Relaxed structures from a DFT study of FeCp2 adsorbed on bare Cu(111)

They can include metastable forms and reference structures, such as a clean host or a free molecule. Learned potentials proposed many of the starting structures, and made any amorphous part.

A slab (C10Cu64FeH10), relaxed in r2SCAN+rVV10 with the first 32 atoms held:
85
Lattice="10.07 0 0 -5.035 8.7209 0 0 0 27" pbc="T T F"
Cu 0 1.454 5
Cu 2.518 1.454 5
Cu 5.035 1.454 5
Cu 7.553 1.454 5
Cu -1.259 3.634 5
Cu 1.259 3.634 5
Cu 3.776 3.634 5
Cu 6.294 3.634 5
Cu -2.518 5.814 5
Cu 0 5.814 5
Cu 2.518 5.814 5
Cu 5.035 5.814 5
Cu -3.776 7.994 5
Cu -1.259 7.994 5
Cu 1.259 7.994 5
Cu 3.776 7.994 5
Cu 1.259 0.727 7.056
Cu 3.776 0.727 7.056
Cu 6.294 0.727 7.056
Cu 8.811 0.727 7.056
Cu 0 2.907 7.056
Cu 2.518 2.907 7.056
Cu 5.035 2.907 7.056
Cu 7.553 2.907 7.056
Cu -1.259 5.087 7.056
Cu 1.259 5.087 7.056
Cu 3.776 5.087 7.056
Cu 6.294 5.087 7.056
Cu -2.518 7.267 7.056
Cu 0 7.267 7.056
Cu 2.518 7.267 7.056
Cu 5.035 7.267 7.056
Cu 2.482 0.022 9.091
Cu 4.994 0.023 9.089
Cu 7.518 0.02 9.101
Cu 10.028 0.02 9.101
Cu 1.223 2.2 9.092
Cu 3.739 2.199 9.092
Cu 6.254 2.2 9.09
Cu 8.772 2.204 9.095
Cu -0.041 4.381 9.094
Cu 2.478 4.385 9.102
Cu 4.997 4.385 9.1
Cu 7.516 4.381 9.094
Cu -1.298 6.565 9.089
Cu 1.223 6.56 9.101
Cu 3.736 6.561 9.126
Cu 6.253 6.56 9.099
Cu -0.048 1.489 11.122
Cu 2.471 1.479 11.13
Cu 4.987 1.481 11.129
Cu 7.5 1.492 11.123
Cu 3.729 3.646 11.112
Cu -1.31 3.661 11.135
Cu 1.2 3.651 11.118
Cu 6.253 3.653 11.123
Cu -2.557 5.839 11.122
Cu -0.064 5.838 11.119
Cu 2.447 5.829 11.148
Cu 5.004 5.832 11.144
Cu -3.811 8.028 11.109
Cu -1.307 8.021 11.13
Cu 1.196 8.03 11.106
Cu 3.729 8.037 11.145
C 2.516 6.009 13.837
C 2.798 7.416 13.824
C 4.223 7.583 13.838
H 2.065 8.21 13.837
H 3.892 4.235 13.917
C 3.767 5.308 13.873
H 1.534 5.561 13.878
H 5.88 6.069 13.925
C 4.821 6.278 13.866
H 4.752 8.524 13.872
Fe 3.603 6.549 15.464
H 2.036 8.277 17.006
H 4.714 8.579 17.032
H 3.838 4.309 17.121
C 3.717 5.381 17.126
H 1.496 5.638 17.061
C 2.477 6.086 17.094
H 5.827 6.127 17.104
C 4.771 6.344 17.116
C 2.764 7.482 17.064
C 4.181 7.642 17.078

A slab (C10Cu64FeH10), relaxed in r2SCAN+rVV10 with the first 32 atoms held:
85
Lattice="10.07 0 0 -5.035 8.7209 0 0 0 27" pbc="T T F"
Cu 0 1.454 5
Cu 2.518 1.454 5
Cu 5.035 1.454 5
Cu 7.553 1.454 5
Cu -1.259 3.634 5
Cu 1.259 3.634 5
Cu 3.776 3.634 5
Cu 6.294 3.634 5
Cu -2.518 5.814 5
Cu 0 5.814 5
Cu 2.518 5.814 5
Cu 5.035 5.814 5
Cu -3.776 7.994 5
Cu -1.259 7.994 5
Cu 1.259 7.994 5
Cu 3.776 7.994 5
Cu 1.259 0.727 7.056
Cu 3.776 0.727 7.056
Cu 6.294 0.727 7.056
Cu 8.811 0.727 7.056
Cu 0 2.907 7.056
Cu 2.518 2.907 7.056
Cu 5.035 2.907 7.056
Cu 7.553 2.907 7.056
Cu -1.259 5.087 7.056
Cu 1.259 5.087 7.056
Cu 3.776 5.087 7.056
Cu 6.294 5.087 7.056
Cu -2.518 7.267 7.056
Cu 0 7.267 7.056
Cu 2.518 7.267 7.056
Cu 5.035 7.267 7.056
Cu 2.479 0.021 9.093
Cu 4.999 0.021 9.095
Cu 7.518 0.019 9.091
Cu 10.031 0.019 9.089
Cu 1.222 2.199 9.092
Cu 3.739 2.201 9.098
Cu 6.256 2.199 9.095
Cu 8.774 2.203 9.101
Cu -0.041 4.384 9.11
Cu 2.482 4.381 9.092
Cu 4.996 4.382 9.092
Cu 7.518 4.383 9.11
Cu -1.296 6.557 9.111
Cu 1.22 6.56 9.101
Cu 3.739 6.564 9.089
Cu 6.258 6.56 9.1
Cu -0.044 1.47 11.121
Cu 2.47 1.479 11.134
Cu 4.986 1.48 11.135
Cu 7.502 1.471 11.12
Cu -1.307 3.642 11.142
Cu 1.227 3.65 11.112
Cu 3.728 3.659 11.134
Cu 6.23 3.651 11.112
Cu -2.581 5.847 11.142
Cu -0.032 5.848 11.145
Cu 2.481 5.84 11.12
Cu 4.977 5.841 11.121
Cu -3.83 8.027 11.122
Cu -1.308 8.037 11.114
Cu 1.217 8.027 11.121
Cu 3.73 8.019 11.13
H 7.803 3.045 13.925
H 0.39 3.549 13.894
C -1.805 4.021 13.883
C -0.397 4.289 13.872
C -2.496 5.279 13.888
H 6.504 5.413 13.934
C -0.216 5.712 13.863
H 0.73 6.232 13.899
C -1.514 6.323 13.88
H -1.717 7.384 13.907
Fe -1.269 5.126 15.494
H 7.865 3.042 17.105
H 0.436 3.578 17.079
C -1.757 4.023 17.131
C -0.359 4.307 17.117
C -2.458 5.265 17.138
H 6.54 5.386 17.118
C -0.197 5.724 17.115
C -1.494 6.316 17.128
H 0.742 6.256 17.073
H -1.71 7.373 17.1

A slab (C10Cu64FeH10), relaxed in rev-vdW-DF2 with the first 32 atoms held:
85
Lattice="10.204 0 0 -5.102 8.8369 0 0 0 27.3591" pbc="T T F"
Cu 0 1.473 5.066
Cu 2.551 1.473 5.066
Cu 5.102 1.473 5.066
Cu 7.653 1.473 5.066
Cu -1.276 3.682 5.066
Cu 1.276 3.682 5.066
Cu 3.826 3.682 5.066
Cu 6.378 3.682 5.066
Cu -2.551 5.891 5.066
Cu 0 5.891 5.066
Cu 2.551 5.891 5.066
Cu 5.102 5.891 5.066
Cu -3.826 8.1 5.066
Cu -1.276 8.1 5.066
Cu 1.276 8.1 5.066
Cu 3.826 8.1 5.066
Cu 1.276 0.737 7.15
Cu 3.826 0.737 7.15
Cu 6.378 0.737 7.15
Cu 8.928 0.737 7.15
Cu 0 2.946 7.15
Cu 2.551 2.946 7.15
Cu 5.102 2.946 7.15
Cu 7.653 2.946 7.15
Cu -1.276 5.155 7.15
Cu 1.276 5.155 7.15
Cu 3.826 5.155 7.15
Cu 6.378 5.155 7.15
Cu -2.551 7.364 7.15
Cu 0 7.364 7.15
Cu 2.552 7.364 7.15
Cu 5.102 7.364 7.15
Cu 2.52 0.02 9.212
Cu 5.067 0.02 9.211
Cu 7.621 0.019 9.217
Cu 10.169 0.019 9.217
Cu 1.244 2.227 9.213
Cu 3.794 2.225 9.211
Cu 6.343 2.227 9.211
Cu 8.895 2.23 9.216
Cu -0.035 4.437 9.215
Cu 2.517 4.439 9.218
Cu 5.07 4.439 9.217
Cu 7.621 4.437 9.213
Cu -1.308 6.649 9.21
Cu 1.243 6.646 9.218
Cu 3.793 6.646 9.234
Cu 6.343 6.645 9.217
Cu -0.039 1.502 11.274
Cu 2.512 1.495 11.28
Cu 5.062 1.495 11.28
Cu 7.61 1.502 11.276
Cu -1.316 3.705 11.284
Cu 1.229 3.7 11.272
Cu 3.787 3.694 11.259
Cu 6.344 3.698 11.271
Cu -2.583 5.912 11.271
Cu -0.048 5.913 11.274
Cu 2.498 5.908 11.284
Cu 5.075 5.908 11.284
Cu -3.857 8.129 11.26
Cu -1.315 8.124 11.28
Cu 1.227 8.129 11.263
Cu 3.786 8.137 11.281
H 4.502 4.353 14.124
C 4.179 5.392 14.123
C 2.818 5.855 14.141
C 5.04 6.545 14.138
H 1.93 5.226 14.171
H 6.128 6.53 14.159
C 2.838 7.292 14.178
C 4.21 7.718 14.172
H 1.966 7.943 14.218
H 4.56 8.747 14.22
Fe 3.833 6.522 15.774
H 4.547 4.285 17.319
H 1.977 5.142 17.373
C 4.22 5.32 17.375
C 2.862 5.773 17.403
C 5.071 6.471 17.393
H 6.157 6.463 17.355
C 2.874 7.205 17.44
C 4.239 7.636 17.434
H 2 7.851 17.443
H 4.585 8.667 17.431

A slab (C10Cu64FeH10), relaxed in vdW-DF2 with the first 32 atoms held:
85
Lattice="10.6168 0 0 -5.3084 9.1944 0 0 0 28.4661" pbc="T T F"
Cu 0 1.533 5.271
Cu 2.655 1.533 5.271
Cu 5.308 1.533 5.271
Cu 7.963 1.533 5.271
Cu -1.327 3.831 5.271
Cu 1.327 3.831 5.271
Cu 3.981 3.831 5.271
Cu 6.636 3.831 5.271
Cu -2.655 6.13 5.271
Cu 0 6.13 5.271
Cu 2.655 6.13 5.271
Cu 5.308 6.13 5.271
Cu -3.981 8.428 5.271
Cu -1.327 8.428 5.271
Cu 1.327 8.428 5.271
Cu 3.981 8.428 5.271
Cu 1.327 0.766 7.439
Cu 3.981 0.766 7.439
Cu 6.636 0.766 7.439
Cu 9.289 0.766 7.439
Cu 0 3.065 7.439
Cu 2.655 3.065 7.439
Cu 5.308 3.065 7.439
Cu 7.963 3.065 7.439
Cu -1.327 5.363 7.439
Cu 1.327 5.363 7.439
Cu 3.981 5.363 7.439
Cu 6.636 5.363 7.439
Cu -2.655 7.662 7.439
Cu 0 7.662 7.439
Cu 2.655 7.662 7.439
Cu 5.308 7.662 7.439
Cu 2.633 0.014 9.587
Cu 5.283 0.014 9.586
Cu 7.938 0.014 9.587
Cu 10.595 0.014 9.587
Cu 1.304 2.311 9.588
Cu 3.959 2.308 9.587
Cu 6.612 2.311 9.587
Cu 9.266 2.313 9.59
Cu -0.025 4.609 9.589
Cu 2.63 4.608 9.586
Cu 5.287 4.608 9.585
Cu 7.94 4.61 9.588
Cu -1.351 6.91 9.587
Cu 1.302 6.909 9.586
Cu 3.958 6.909 9.592
Cu 6.615 6.909 9.586
Cu -0.023 1.547 11.744
Cu 2.632 1.544 11.748
Cu 5.286 1.544 11.749
Cu 7.938 1.548 11.745
Cu -1.351 3.844 11.749
Cu 1.301 3.841 11.742
Cu 3.959 3.837 11.732
Cu 6.615 3.841 11.744
Cu -2.674 6.141 11.745
Cu -0.028 6.142 11.744
Cu 2.622 6.137 11.728
Cu 5.293 6.138 11.728
Cu -4 8.443 11.735
Cu -1.35 8.441 11.748
Cu 1.299 8.443 11.736
Cu 3.958 8.449 11.731
H 4.906 4.763 15.061
H 2.241 5.223 15.055
C 4.43 5.732 15.063
C 3.014 5.975 15.058
C 5.099 7.002 15.082
H 6.167 7.156 15.096
C 2.809 7.397 15.076
H 1.854 7.9 15.082
C 4.097 8.032 15.088
H 4.281 9.095 15.112
Fe 3.881 6.805 16.777
H 4.881 4.715 18.442
H 2.22 5.182 18.436
C 4.408 5.683 18.47
C 2.995 5.931 18.466
C 5.081 6.95 18.493
H 6.148 7.1 18.486
C 2.794 7.352 18.487
H 1.842 7.858 18.476
C 4.083 7.981 18.503
H 4.271 9.043 18.506

The free adsorbate (C10FeH10), relaxed in rev-vdW-DF2:
21
C10FeH10
Fe 0 0 0
C -0.983 0.15 -1.775
C 0.405 -0.132 -1.989
C 1.169 0.92 -1.387
C 0.252 1.853 -0.802
C -1.077 1.377 -1.042
H -1.817 -0.47 -2.093
H 0.809 -1.004 -2.497
H 2.253 0.987 -1.359
H 0.519 2.751 -0.252
H -1.996 1.85 -0.705
C -0.996 -0.309 1.747
C 0.322 0.19 2
C 1.26 -0.726 1.422
C 0.521 -1.79 0.813
C -0.873 -1.533 1.014
H -1.928 0.17 2.04
H 0.567 1.114 2.518
H 2.342 -0.619 1.426
H 0.944 -2.633 0.272
H -1.695 -2.146 0.652

The free adsorbate (C10FeH10), relaxed in vdW-DF2:
21
C10FeH10
Fe -0.001 0.002 0.001
C -0.977 0.175 -1.842
C 0.418 -0.095 -2.045
C 1.168 0.969 -1.44
C 0.236 1.895 -0.863
C -1.089 1.404 -1.111
H -1.796 -0.446 -2.168
H 0.83 -0.954 -2.551
H 2.243 1.051 -1.412
H 0.488 2.795 -0.324
H -2.007 1.871 -0.792
C -0.988 -0.335 1.818
C 0.339 0.151 2.063
C 1.266 -0.774 1.475
C 0.511 -1.832 0.866
C -0.883 -1.56 1.079
H -1.905 0.144 2.123
H 0.596 1.059 2.584
H 2.34 -0.682 1.478
H 0.918 -2.675 0.331
H -1.706 -2.162 0.73
